Relaxed structures from a DFT study of one Ti atom on free-standing monolayer GaSe with one Se vacancy in the upper face

They can include metastable forms and reference structures, such as a clean host or a free molecule. Learned potentials proposed many of the starting structures, and made any amorphous part.

A slab (Ga32Se31Ti), relaxed in r2SCAN+rVV10:
64
Lattice="15.0029 0 0 -7.5014 12.9929 0 0 0 19" pbc="T T F"
Se -0.002 0.037 6.888
Se -3.682 12.946 6.929
Se 3.677 12.946 6.927
Se 1.892 3.267 7.004
Se 13.107 3.268 7.004
Se 1.868 9.711 7.05
Se -0.002 12.972 7.037
Se 5.638 3.268 7.07
Se 9.361 3.268 7.07
Se -0.002 6.471 7.062
Se 3.774 6.515 7.114
Se 7.5 6.538 7.097
Se 11.225 6.515 7.113
Se -1.872 9.711 7.05
Se 5.66 9.797 7.153
Se 9.34 9.797 7.153
Ga 1.922 1.042 8.047
Ga 13.076 1.042 8.045
Ga 5.619 1.068 8.167
Ga 9.38 1.068 8.167
Ga -0.002 4.294 8.186
Ga 3.737 4.322 8.201
Ga 11.262 4.322 8.201
Ga 7.499 4.37 8.237
Ga -1.866 7.565 8.232
Ga 1.862 7.565 8.232
Ga -3.721 10.838 8.214
Ga -0.002 10.802 8.202
Ga 3.717 10.838 8.214
Ga 5.641 7.626 8.281
Ga 9.358 7.626 8.281
Ga 7.5 10.995 8.328
Ga 1.915 0.73 10.462
Ga 13.085 0.73 10.46
Ga 5.648 1.071 10.599
Ga 9.352 1.071 10.598
Ga -0.001 4.282 10.62
Ga 3.789 4.302 10.64
Ga 11.21 4.303 10.64
Ga -0.002 10.789 10.638
Ga 7.499 4.391 10.67
Ga -1.865 7.543 10.662
Ga 1.861 7.544 10.662
Ga 5.658 7.679 10.71
Ga 9.341 7.679 10.71
Ga -3.719 10.809 10.654
Ga 3.715 10.809 10.654
Ga 7.501 11.536 10.758
Se 1.808 3.079 11.773
Se 13.191 3.079 11.771
Se 5.641 3.231 11.801
Se 9.358 3.23 11.801
Se -0.002 6.426 11.816
Se 3.751 6.472 11.809
Se 11.249 6.473 11.809
Se -1.862 9.703 11.819
Se 1.859 9.703 11.819
Se -5.683 9.906 11.771
Se 5.68 9.907 11.77
Se -3.67 12.981 11.795
Se -0.002 12.975 11.768
Se 3.667 12.981 11.795
Se 7.5 6.54 11.873
Ti -0.003 1.144 12.112

A slab (Ga32Se31Ti), relaxed in r2SCAN+rVV10:
64
Lattice="15.0029 0 0 -7.5014 12.9929 0 0 0 19" pbc="T T F"
Se 14.999 -0.001 6.827
Se -5.484 9.653 6.777
Se 5.482 9.655 6.781
Se 3.723 0.019 7.128
Se 7.499 0.018 7.121
Se 11.275 0.02 7.127
Se -1.856 3.213 7.139
Se 1.851 3.213 7.139
Se 5.616 3.24 7.101
Se 9.382 3.24 7.101
Se -3.724 6.456 7.102
Se -0.002 6.49 7.063
Se 3.721 6.457 7.102
Se 7.5 6.481 7.081
Se -1.86 9.752 7.079
Se 1.857 9.752 7.078
Ga 7.502 10.684 7.655
Ga 7.499 4.314 8.25
Ga -1.855 7.581 8.234
Ga 1.851 7.582 8.234
Ga 5.604 7.616 8.154
Ga 9.395 7.617 8.153
Ga -3.782 10.805 8.18
Ga 3.777 10.807 8.18
Ga 1.759 1.009 8.266
Ga 13.238 1.009 8.27
Ga 5.609 1.085 8.278
Ga 9.389 1.086 8.278
Ga -0.002 4.348 8.278
Ga 3.732 4.296 8.272
Ga 11.266 4.295 8.272
Ga -0.002 10.839 8.254
Ga 7.512 10.958 10.009
Ga 5.658 7.648 10.605
Ga 9.341 7.649 10.605
Ga -3.785 10.857 10.632
Ga 3.78 10.86 10.631
Ga 1.454 0.91 10.733
Ga 13.542 0.918 10.738
Ga 5.583 1.106 10.71
Ga 9.415 1.107 10.711
Ga 3.725 4.309 10.697
Ga 7.499 4.319 10.681
Ga 11.272 4.31 10.696
Ga -0.002 4.364 10.709
Ga -1.863 7.607 10.664
Ga 1.86 7.608 10.664
Ga -0.001 10.857 10.681
Se 3.616 0.014 11.775
Se 11.381 0.015 11.777
Se -1.841 3.202 11.813
Se 1.835 3.197 11.811
Se 7.5 6.538 11.77
Se -3.782 6.552 11.777
Se 3.778 6.552 11.777
Se -1.905 9.783 11.805
Se 1.903 9.784 11.806
Se 5.728 9.892 11.763
Se 9.274 9.888 11.771
Se 7.499 0.021 11.851
Se 5.618 3.269 11.87
Se 9.379 3.27 11.87
Se -0.001 6.542 11.86
Ti 7.496 11.934 12.223

A slab (Ga32Se31Ti), relaxed in r2SCAN+rVV10:
64
Lattice="15.0029 0 0 -7.5014 12.9929 0 0 0 19" pbc="T T F"
Se 0.12 0.009 6.722
Se 1.905 3.356 6.842
Se -3.643 12.971 6.816
Se -5.601 9.701 6.915
Se -1.838 3.209 7.019
Se 5.662 3.263 6.97
Se -0.002 6.513 6.98
Se 7.506 6.498 7.015
Se 11.263 6.45 7.032
Se 3.77 6.556 7
Se -1.86 9.731 6.974
Se 5.598 9.798 7.04
Se 7.565 0.003 7.052
Se 9.405 3.216 7.055
Se 1.892 9.775 7.071
Se 11.334 0.002 7.168
Ga 1.989 1.138 7.927
Ga 7.577 10.918 8.013
Ga 5.62 1.08 8.104
Ga 0.04 4.334 8.127
Ga 3.762 4.352 8.086
Ga 5.646 7.629 8.142
Ga 9.393 7.581 8.148
Ga -3.752 10.849 8.06
Ga 13.369 1.023 8.157
Ga 9.423 1.072 8.242
Ga 7.517 4.325 8.169
Ga 11.301 4.281 8.195
Ga -1.87 7.578 8.156
Ga 1.86 7.58 8.163
Ga -0.024 10.821 8.183
Ga 3.75 10.834 8.286
Ga 14.203 0.851 10.45
Ga 1.698 1.199 10.355
Ga 7.379 11.154 10.445
Ga 5.483 1.087 10.535
Ga 3.755 4.347 10.516
Ga -3.867 10.872 10.494
Ga 11.322 4.204 10.622
Ga -0.009 4.305 10.569
Ga 7.507 4.317 10.601
Ga 1.8 7.536 10.59
Ga 5.623 7.537 10.573
Ga -1.923 7.574 10.586
Ga 9.344 7.605 10.578
Ga -0.126 10.811 10.61
Ga 9.265 1.082 10.669
Ga 3.559 10.776 10.729
Se 3.523 0.051 11.609
Se 9.207 9.866 11.627
Se 7.336 0.002 11.745
Se 13.234 3.008 11.657
Se 5.599 3.248 11.707
Se 1.913 3.272 11.671
Se 3.735 6.499 11.717
Se 11.226 6.455 11.725
Se -2.033 9.759 11.722
Se 9.377 3.243 11.803
Se -0.063 6.461 11.752
Se 7.49 6.501 11.759
Se 1.694 9.658 11.809
Se 5.465 9.678 11.948
Se 3.419 12.862 12.079
Ti 5.751 12.135 12.278

A slab (Ga32Se31Ti), relaxed in r2SCAN+rVV10:
64
Lattice="15.0029 0 0 -7.5014 12.9929 0 0 0 19" pbc="T T F"
Ti 7.639 10.664 6.566
Se -5.213 9.484 6.968
Se 0.019 0.058 7.228
Se 5.646 3.244 7.435
Se 1.879 3.3 7.394
Se 0.014 6.487 7.444
Se -1.799 9.743 7.442
Se 5.466 9.69 7.364
Se -3.717 12.989 7.391
Se 7.54 0.003 7.475
Se 9.414 3.223 7.472
Se 13.166 3.176 7.544
Se 11.304 6.393 7.494
Se 3.748 6.489 7.485
Se 7.507 6.485 7.462
Se 1.887 9.756 7.493
Se 3.781 12.979 7.572
Ga 1.9 1.113 8.519
Ga 9.429 7.588 8.532
Ga -3.753 10.792 8.492
Ga 5.643 1.075 8.597
Ga 3.756 4.304 8.598
Ga 7.529 4.292 8.612
Ga -1.845 7.572 8.606
Ga 1.858 7.581 8.635
Ga 5.63 7.55 8.621
Ga 0.016 10.837 8.644
Ga 13.216 0.998 8.718
Ga 9.385 1.088 8.683
Ga 0.024 4.34 8.654
Ga 11.289 4.256 8.685
Ga 3.71 10.833 8.73
Ga 7.433 10.82 9.04
Ga -3.926 10.861 10.941
Ga 5.555 1.088 11.03
Ga 1.473 1.163 10.979
Ga 3.738 4.307 11.023
Ga 7.526 4.295 11.044
Ga -1.905 7.617 11.031
Ga 9.328 7.694 10.99
Ga 13.805 0.834 11.12
Ga 9.454 1.068 11.115
Ga 11.301 4.254 11.107
Ga -0.014 4.378 11.095
Ga 1.827 7.603 11.067
Ga 5.606 7.624 11.069
Ga -0.06 10.857 11.064
Ga 3.725 10.812 11.179
Ga 7.154 11.194 11.46
Se 3.511 0.052 12.021
Se 7.509 6.505 12.127
Se 11.203 6.53 12.13
Se -2.018 9.816 12.123
Se 7.464 0.021 12.21
Se 11.443 0.022 12.161
Se -1.794 3.164 12.213
Se 5.618 3.247 12.192
Se 1.868 3.277 12.208
Se 3.726 6.483 12.159
Se -0.048 6.553 12.235
Se 1.785 9.758 12.249
Se 9.226 9.862 12.18
Se 9.386 3.239 12.262
Se 5.475 9.65 12.434

A slab (Ga32Se31Ti), relaxed in r2SCAN+rVV10:
64
Lattice="15.0029 0 0 -7.5014 12.9929 0 0 0 19" pbc="T T F"
Ti 5.488 11.832 6.389
Se -1.865 3.31 7.696
Se -5.569 9.725 7.696
Se 7.386 12.928 7.662
Se 7.447 0.008 7.812
Se 5.584 3.225 7.811
Se 9.36 3.259 7.772
Se 3.73 6.448 7.812
Se -3.736 6.506 7.78
Se 0.023 6.498 7.795
Se 7.5 6.478 7.772
Se 1.876 9.746 7.784
Se 5.573 9.697 7.786
Se -1.864 9.766 7.795
Se 3.682 12.973 7.787
Se 3.672 0.004 7.912
Se 1.838 3.181 7.912
Ga 7.465 4.311 8.948
Ga 11.275 4.335 8.919
Ga -1.852 7.594 8.945
Ga 9.39 7.599 8.919
Ga 5.575 1.085 9.029
Ga 9.241 1.153 8.988
Ga 13.097 1.191 8.984
Ga -0.036 4.347 9.008
Ga 3.726 4.288 9.029
Ga 5.617 7.429 8.987
Ga 1.872 7.58 8.974
Ga 7.578 10.749 8.984
Ga -3.757 10.79 9.008
Ga -0.002 10.827 8.974
Ga 3.693 10.796 9.018
Ga 1.819 1.052 9.171
Ga 0.96 0.555 11.436
Ga 9.471 1.089 11.421
Ga 13.517 1.245 11.442
Ga 7.457 4.307 11.382
Ga 11.277 4.344 11.352
Ga -1.826 7.609 11.377
Ga 1.922 7.628 11.407
Ga 9.399 7.596 11.352
Ga 5.677 7.66 11.421
Ga 0.064 10.845 11.407
Ga 3.872 10.899 11.436
Ga 7.835 11.085 11.441
Ga 5.527 1.053 11.462
Ga 3.674 4.263 11.462
Ga 0.021 4.361 11.451
Ga -3.716 10.832 11.451
Se 7.546 0.021 12.531
Se 11.467 0.099 12.469
Se 1.794 3.123 12.496
Se 9.384 3.273 12.505
Se -3.728 6.511 12.479
Se 3.79 6.527 12.531
Se 7.525 6.492 12.505
Se 5.818 9.884 12.469
Se -3.902 12.987 12.496
Se 5.606 3.238 12.584
Se -1.899 3.368 12.611
Se 0.047 6.559 12.553
Se -5.535 9.667 12.611
Se -1.799 9.757 12.553
Se 1.977 9.805 12.555

A slab (Ga32Se31Ti, net moment 2 μB), relaxed in r2SCAN+rVV10:
64
Lattice="15.0029 0 0 -7.5014 12.9929 0 0 0 19" pbc="T T F"
Se 0 0.002 6.869
Se 7.5 0.007 7.347
Se -1.895 3.321 7.255
Se 1.891 3.32 7.258
Se 5.626 3.251 7.341
Se 9.373 3.251 7.343
Se -0.002 6.492 7.346
Se 3.754 6.495 7.347
Se 7.5 6.495 7.342
Se 11.246 6.495 7.348
Se -5.575 9.695 7.256
Se -1.881 9.748 7.347
Se 1.878 9.748 7.348
Se 5.571 9.696 7.257
Se -3.681 12.973 7.257
Se 3.679 12.972 7.256
Ga 1.898 1.097 8.238
Ga 13.102 1.098 8.237
Ga 7.5 10.801 8.237
Ga 5.625 1.085 8.498
Ga 9.376 1.085 8.498
Ga -0.003 4.315 8.494
Ga 3.75 4.331 8.498
Ga 7.499 4.332 8.5
Ga 11.25 4.331 8.498
Ga -1.876 7.58 8.498
Ga 1.874 7.579 8.498
Ga 5.626 7.58 8.498
Ga 9.374 7.58 8.498
Ga -3.767 10.836 8.494
Ga -0.002 10.829 8.498
Ga 3.763 10.837 8.495
Ti 15.001 0.001 9.597
Ga 5.603 1.087 10.931
Ga 9.397 1.087 10.931
Ga -0.003 4.293 10.943
Ga 3.741 4.311 10.931
Ga 7.499 4.332 10.927
Ga 11.259 4.31 10.931
Ga -1.876 7.58 10.923
Ga 1.872 7.579 10.923
Ga 5.638 7.598 10.932
Ga 9.361 7.598 10.931
Ga -3.786 10.847 10.943
Ga -0.002 10.827 10.923
Ga 3.781 10.847 10.944
Ga 1.678 0.968 11.166
Ga 13.32 0.967 11.167
Ga 7.498 11.055 11.166
Se 3.754 0.001 12.128
Se 7.5 0.008 12.064
Se 11.245 0 12.131
Se 5.625 3.25 12.086
Se 9.374 3.25 12.085
Se 1.876 3.251 12.127
Se 13.123 3.251 12.129
Se -0.002 6.485 12.068
Se 3.755 6.494 12.064
Se 7.5 6.497 12.086
Se 11.245 6.494 12.063
Se 1.882 9.75 12.067
Se 5.622 9.742 12.129
Se 9.376 9.743 12.128
Se -1.887 9.75 12.067

A slab (Ga32Se31Ti, net moment 2 μB), relaxed in r2SCAN+rVV10:
64
Lattice="15.0029 0 0 -7.5014 12.9929 0 0 0 19" pbc="T T F"
Se -1.871 3.336 7.023
Se -5.549 9.707 7.024
Se 5.539 9.653 6.968
Se 3.626 12.965 6.969
Se -3.726 6.512 7.134
Se 7.451 0.017 7.164
Se 5.605 3.237 7.222
Se 1.843 3.321 7.156
Se 9.381 3.256 7.16
Se 3.74 6.446 7.164
Se 0.008 6.497 7.195
Se 7.509 6.499 7.16
Se 1.865 9.74 7.159
Se -1.872 9.754 7.196
Se -3.706 12.932 7.159
Se 7.323 12.891 7.672
Ti 1.925 1.115 8.178
Ga 3.782 10.847 8.227
Ga 9.358 1.062 8.282
Ga 12.724 1.269 8.303
Ga 7.514 4.34 8.322
Ga 11.279 4.356 8.284
Ga -1.866 7.586 8.332
Ga 1.895 7.58 8.326
Ga 5.598 7.576 8.282
Ga 9.411 7.591 8.284
Ga 7.46 10.387 8.303
Ga 0.01 10.846 8.327
Ga 5.621 1.094 8.412
Ga -0.072 4.331 8.363
Ga 3.756 4.322 8.412
Ga -3.788 10.767 8.364
Ga 0.276 0.161 10.235
Ga 2.479 1.432 10.572
Ga 9.464 1.08 10.724
Ga 13.139 1.236 10.694
Ga 7.534 4.351 10.744
Ga 11.306 4.355 10.727
Ga 9.423 7.616 10.727
Ga 5.666 7.659 10.724
Ga 7.639 10.763 10.695
Ga 3.856 10.889 10.677
Ga 5.703 1.066 10.845
Ga 0.026 4.331 10.81
Ga 3.773 4.407 10.845
Ga -1.846 7.597 10.759
Ga 1.928 7.612 10.753
Ga -3.739 10.852 10.811
Ga 0.054 10.859 10.753
Se 7.609 0.009 11.946
Se 11.351 0.031 11.884
Se 5.672 3.276 11.932
Se 9.424 3.26 11.861
Se -3.725 6.512 11.894
Se 0.045 6.533 11.906
Se 7.534 6.534 11.861
Se 3.812 6.587 11.945
Se -1.822 9.767 11.906
Se 1.967 9.799 11.852
Se 5.701 9.817 11.884
Se 3.832 0 12.032
Se -1.867 3.316 11.981
Se 1.914 3.32 12.031
Se -5.565 9.72 11.981

A slab (Ga32Se31Ti), relaxed in r2SCAN+rVV10:
64
Lattice="15.0029 0 0 -7.5014 12.9929 0 0 0 19" pbc="T T F"
Se 7.563 12.792 6.91
Se -5.544 9.621 6.988
Se 1.845 3.326 7.083
Se 5.558 9.651 7.051
Se 3.743 0.033 7.16
Se 7.559 0.039 7.248
Se 5.653 3.24 7.163
Se 9.46 3.228 7.235
Se -3.697 6.436 7.221
Se 7.52 6.438 7.177
Se 3.704 6.478 7.154
Se -0.03 6.6 7.178
Se -1.874 9.784 7.183
Se 1.869 9.783 7.17
Se 3.809 12.963 7.232
Se -1.758 3.129 7.71
Ga 1.76 1.077 8.18
Ga 7.542 10.615 8.169
Ga 5.621 1.089 8.336
Ga 3.746 4.303 8.28
Ga 5.612 7.535 8.28
Ga 1.885 7.643 8.334
Ga 9.397 7.561 8.306
Ga -3.818 10.822 8.256
Ga 13.325 0.634 8.419
Ga 9.466 1.081 8.428
Ga 7.536 4.286 8.356
Ga 0.166 4.563 8.42
Ga -1.91 7.642 8.382
Ga 0.003 10.849 8.359
Ga 3.787 10.771 8.352
Ga 11.221 4.354 8.517
Ti -0.373 2.457 9.98
Ga 7.253 10.769 10.597
Ga 1.548 0.956 10.715
Ga 3.665 4.292 10.707
Ga 5.572 7.479 10.708
Ga 9.306 7.668 10.746
Ga -3.909 10.87 10.686
Ga 13.955 0.061 10.835
Ga 5.58 1.119 10.763
Ga 7.513 4.277 10.793
Ga -1.972 7.74 10.822
Ga 1.887 7.717 10.773
Ga 3.798 10.842 10.797
Ga -0.024 10.899 10.784
Ga 9.577 1.095 10.861
Ga 11.207 4.455 10.923
Ga -0.062 4.806 11
Se 3.526 0.062 11.808
Se 1.722 3.273 11.839
Se 7.52 0.065 11.916
Se 5.552 3.264 11.919
Se -1.85 3.444 11.923
Se 3.671 6.443 11.878
Se 7.477 6.468 11.881
Se 5.566 9.568 11.91
Se -1.993 9.92 11.911
Se 1.873 9.853 11.948
Se 9.202 9.862 11.851
Se 4.059 12.99 11.913
Se 9.38 3.246 12.036
Se -3.832 6.664 11.999
Se -0.02 6.87 12.09

A slab (Ga32Se31Ti), relaxed in r2SCAN+rVV10:
64
Lattice="15.0029 0 0 -7.5014 12.9929 0 0 0 19" pbc="T T F"
Se 13.003 3.405 6.92
Se 11.161 0.007 6.961
Se 5.555 3.202 7.145
Se 3.745 6.488 7.106
Se -3.782 6.578 7.14
Se -0.011 6.61 7.078
Se -5.585 9.788 7.088
Se -1.844 9.768 7.133
Se 5.641 9.765 7.067
Se 0.006 12.989 7.114
Se 9.305 3.273 7.152
Se 7.477 6.519 7.163
Se 1.904 9.776 7.173
Se 1.738 3.254 7.273
Se -3.802 12.966 7.672
Se -0.023 0.141 7.897
Ga 12.815 1.293 8.214
Ga 11.197 4.394 8.247
Ga -0.194 4.489 8.167
Ga 3.815 10.901 8.245
Ga 9.381 1.075 8.263
Ga 3.699 4.325 8.298
Ga 7.414 4.339 8.298
Ga -1.881 7.629 8.293
Ga 1.907 7.595 8.279
Ga 5.588 7.614 8.283
Ga 9.35 7.651 8.299
Ga 0.013 10.852 8.318
Ga 5.745 1.085 8.389
Ga 7.517 10.564 8.443
Ga -3.71 10.671 8.411
Ti 0.945 2.165 9.414
Ga 2.798 0.684 9.879
Ga 0.316 0.05 10.615
Ga 13.173 1.431 10.607
Ga 9.52 1.077 10.706
Ga 3.711 4.312 10.713
Ga 7.429 4.332 10.728
Ga 11.198 4.398 10.688
Ga -0.195 4.487 10.703
Ga -1.851 7.61 10.729
Ga 1.939 7.601 10.706
Ga 5.601 7.589 10.73
Ga 9.363 7.629 10.74
Ga 3.887 10.912 10.685
Ga 5.874 1.089 10.817
Ga -3.664 10.64 10.847
Ga 0.062 10.848 10.756
Ga 7.585 10.669 10.858
Se 1.684 3.162 11.612
Se 11.472 0.088 11.838
Se 9.349 3.263 11.828
Se 1.991 9.788 11.82
Se -3.539 12.898 11.826
Se 5.574 3.25 11.947
Se -3.753 6.542 11.857
Se 3.735 6.464 11.91
Se 7.487 6.502 11.865
Se 0.042 6.559 11.881
Se 5.623 9.719 11.946
Se -1.983 3.441 11.986
Se -1.74 9.695 11.989
Se 0.211 12.98 11.974
Se -5.56 9.672 12.08

A slab (Ga32Se31Ti), relaxed in r2SCAN+rVV10:
64
Lattice="15.0029 0 0 -7.5014 12.9929 0 0 0 19" pbc="T T F"
Se 7.481 0 7.033
Se 1.818 3.301 6.965
Se 3.739 6.481 7.033
Se 1.897 9.758 7.016
Se -3.735 12.919 6.965
Se 11.252 0.062 7.065
Se 5.594 3.231 7.054
Se -1.898 3.298 7.065
Se 9.358 3.261 7.071
Se -0.008 6.515 7.057
Se 7.502 6.476 7.071
Se 11.242 6.492 7.116
Se -5.595 9.702 7.065
Se -1.865 9.731 7.057
Se 5.678 9.716 7.066
Se 7.378 12.923 7.276
Ga 1.927 1.114 8.126
Ga 3.779 10.846 8.14
Ga 5.577 1.046 8.184
Ga 9.342 1.079 8.198
Ga 3.693 4.309 8.184
Ga 7.464 4.311 8.227
Ga -0.004 4.357 8.232
Ga -1.864 7.587 8.236
Ga 1.886 7.596 8.191
Ga 5.604 7.553 8.198
Ga -3.731 10.813 8.232
Ga 0.018 10.831 8.191
Ga 11.226 4.326 8.252
Ga 9.358 7.561 8.252
Ga 13.04 1.262 8.357
Ga 7.612 10.665 8.357
Ti 6.35 12.33 9.908
Ga 1.405 0.813 10.459
Ga 5.498 1.038 10.622
Ga 9.367 1.071 10.619
Ga 3.647 4.245 10.622
Ga 1.902 7.612 10.622
Ga 5.609 7.578 10.619
Ga 0.04 10.836 10.622
Ga 3.779 10.845 10.576
Ga 7.444 4.299 10.66
Ga 11.211 4.317 10.687
Ga 0.015 4.394 10.68
Ga -1.857 7.591 10.662
Ga 9.342 7.553 10.687
Ga -3.69 10.811 10.68
Ga 13.551 1.378 11.134
Ga 7.967 11.049 11.134
Se 11.339 0.022 11.681
Se 1.763 3.079 11.726
Se 5.686 9.811 11.681
Se -3.954 12.982 11.726
Se 7.453 0.003 11.767
Se 5.548 3.205 11.781
Se 9.337 3.222 11.82
Se 3.728 6.455 11.767
Se 7.457 6.477 11.821
Se 11.247 6.495 11.806
Se 0.043 6.558 11.815
Se -1.802 9.754 11.815
Se 1.926 9.775 11.775
Se -1.88 3.509 12.035
Se -5.404 9.613 12.035

A slab (Ga32Se31Ti), relaxed in r2SCAN+rVV10:
64
Lattice="15.0029 0 0 -7.5014 12.9929 0 0 0 19" pbc="T T F"
Se -0.01 0.319 6.93
Se 11.223 0 7.046
Se -1.906 3.402 6.998
Se 1.92 3.394 6.985
Se 3.81 6.563 7.142
Se 1.846 9.75 7.131
Se -3.732 12.904 7.109
Se 5.636 3.23 7.159
Se 9.386 3.255 7.17
Se 7.55 6.493 7.193
Se -3.762 6.554 7.191
Se -0.003 6.56 7.183
Se -1.955 9.749 7.235
Se -0.008 12.97 7.162
Se 5.671 9.812 7.28
Se 9.163 9.786 8.05
Ga 1.982 1.242 8.183
Ga 13.023 1.27 8.196
Ga 0.014 4.343 8.226
Ga 5.605 1.048 8.301
Ga 9.393 1.061 8.28
Ga 7.503 4.308 8.331
Ga 3.759 4.372 8.266
Ga 11.274 4.364 8.302
Ga 1.91 7.603 8.31
Ga -0.015 10.811 8.334
Ga 3.705 10.863 8.275
Ga -1.884 7.591 8.386
Ga 5.685 7.566 8.358
Ga 7.222 11.462 8.367
Ga 9.388 7.39 8.529
Ga -3.686 10.908 8.536
Ti 7.779 10.094 10.457
Ga 1.954 0.999 10.61
Ga 13.148 1.002 10.638
Ga 5.638 1.043 10.74
Ga 9.415 1.032 10.711
Ga 0.03 4.25 10.667
Ga 3.735 4.268 10.703
Ga 11.33 4.259 10.743
Ga 1.918 7.557 10.739
Ga 3.764 10.833 10.704
Ga 7.528 4.283 10.765
Ga 5.657 7.428 10.78
Ga -1.845 7.545 10.821
Ga 0.056 10.782 10.774
Ga 7.556 12.49 10.843
Ga -3.59 10.865 10.948
Ga 9.445 7.393 10.957
Se 1.875 3.152 11.833
Se 5.7 9.672 11.751
Se -1.806 3.148 11.857
Se 5.629 3.211 11.872
Se 9.425 3.19 11.874
Se 0.059 6.415 11.862
Se 3.75 6.416 11.91
Se 1.947 9.712 11.919
Se 0.034 12.967 11.884
Se 3.786 12.968 11.882
Se 3.784 0.061 11.997
Se -3.64 6.363 12.034
Se 7.493 6.381 12.048
Se -1.745 9.689 12.038
Se -5.447 9.646 12.07

A slab (Ga32Se31Ti, net moment 2 μB), relaxed in r2SCAN+rVV10:
64
Lattice="15.0029 0 0 -7.5014 12.9929 0 0 0 19" pbc="T T F"
Se 1.851 3.311 7.028
Se -5.571 9.677 6.976
Se 5.56 9.732 7.027
Se -7.364 12.914 7.033
Se -3.665 12.978 6.975
Se 5.619 3.261 7.113
Se -0.024 6.495 7.13
Se 3.725 6.511 7.093
Se 7.487 6.494 7.113
Se -1.868 9.739 7.112
Se 1.863 9.764 7.13
Se 7.557 0.021 7.169
Se 9.384 3.244 7.19
Se 11.261 6.439 7.167
Se 11.312 0.027 7.263
Se 13.131 3.181 7.271
Ga 2.016 1.127 8.173
Ga 5.617 1.081 8.247
Ga 3.716 4.344 8.238
Ga 5.597 7.602 8.238
Ga 9.374 7.586 8.247
Ga 7.533 10.684 8.173
Ga -3.775 10.841 8.195
Ga 0.014 4.334 8.299
Ga 7.477 4.344 8.291
Ga -1.884 7.585 8.289
Ga 1.857 7.588 8.268
Ga -0.01 10.831 8.289
Ga 3.754 10.813 8.296
Ga 13.402 0.919 8.355
Ga 9.401 1.101 8.366
Ga 11.246 4.304 8.369
Ga 1.793 1.199 10.597
Ga 7.358 10.843 10.598
Ga -3.851 10.884 10.635
Ga 5.514 1.097 10.678
Ti 12.417 1.491 10.704
Ga 0.018 4.379 10.737
Ga 3.702 4.362 10.673
Ga 7.443 4.363 10.719
Ga -1.916 7.622 10.716
Ga 1.835 7.602 10.7
Ga 5.575 7.604 10.672
Ga 9.307 7.668 10.679
Ga -0.058 10.841 10.715
Ga 3.718 10.789 10.734
Ga 14.553 0.261 10.804
Ga 9.269 1.12 10.806
Ga 11.164 4.407 10.809
Se 3.617 0.041 11.809
Se 5.562 3.265 11.84
Se 3.713 6.518 11.841
Se 7.454 6.541 11.84
Se -1.974 9.801 11.834
Se 9.273 9.839 11.809
Se 7.382 0.018 11.878
Se 1.87 3.289 11.884
Se -0.035 6.551 11.885
Se 11.176 6.592 11.881
Se 1.811 9.748 11.883
Se 5.587 9.729 11.883
Se 9.293 3.295 11.957
Se -1.894 3.421 12.023
Se 3.592 12.921 12.025
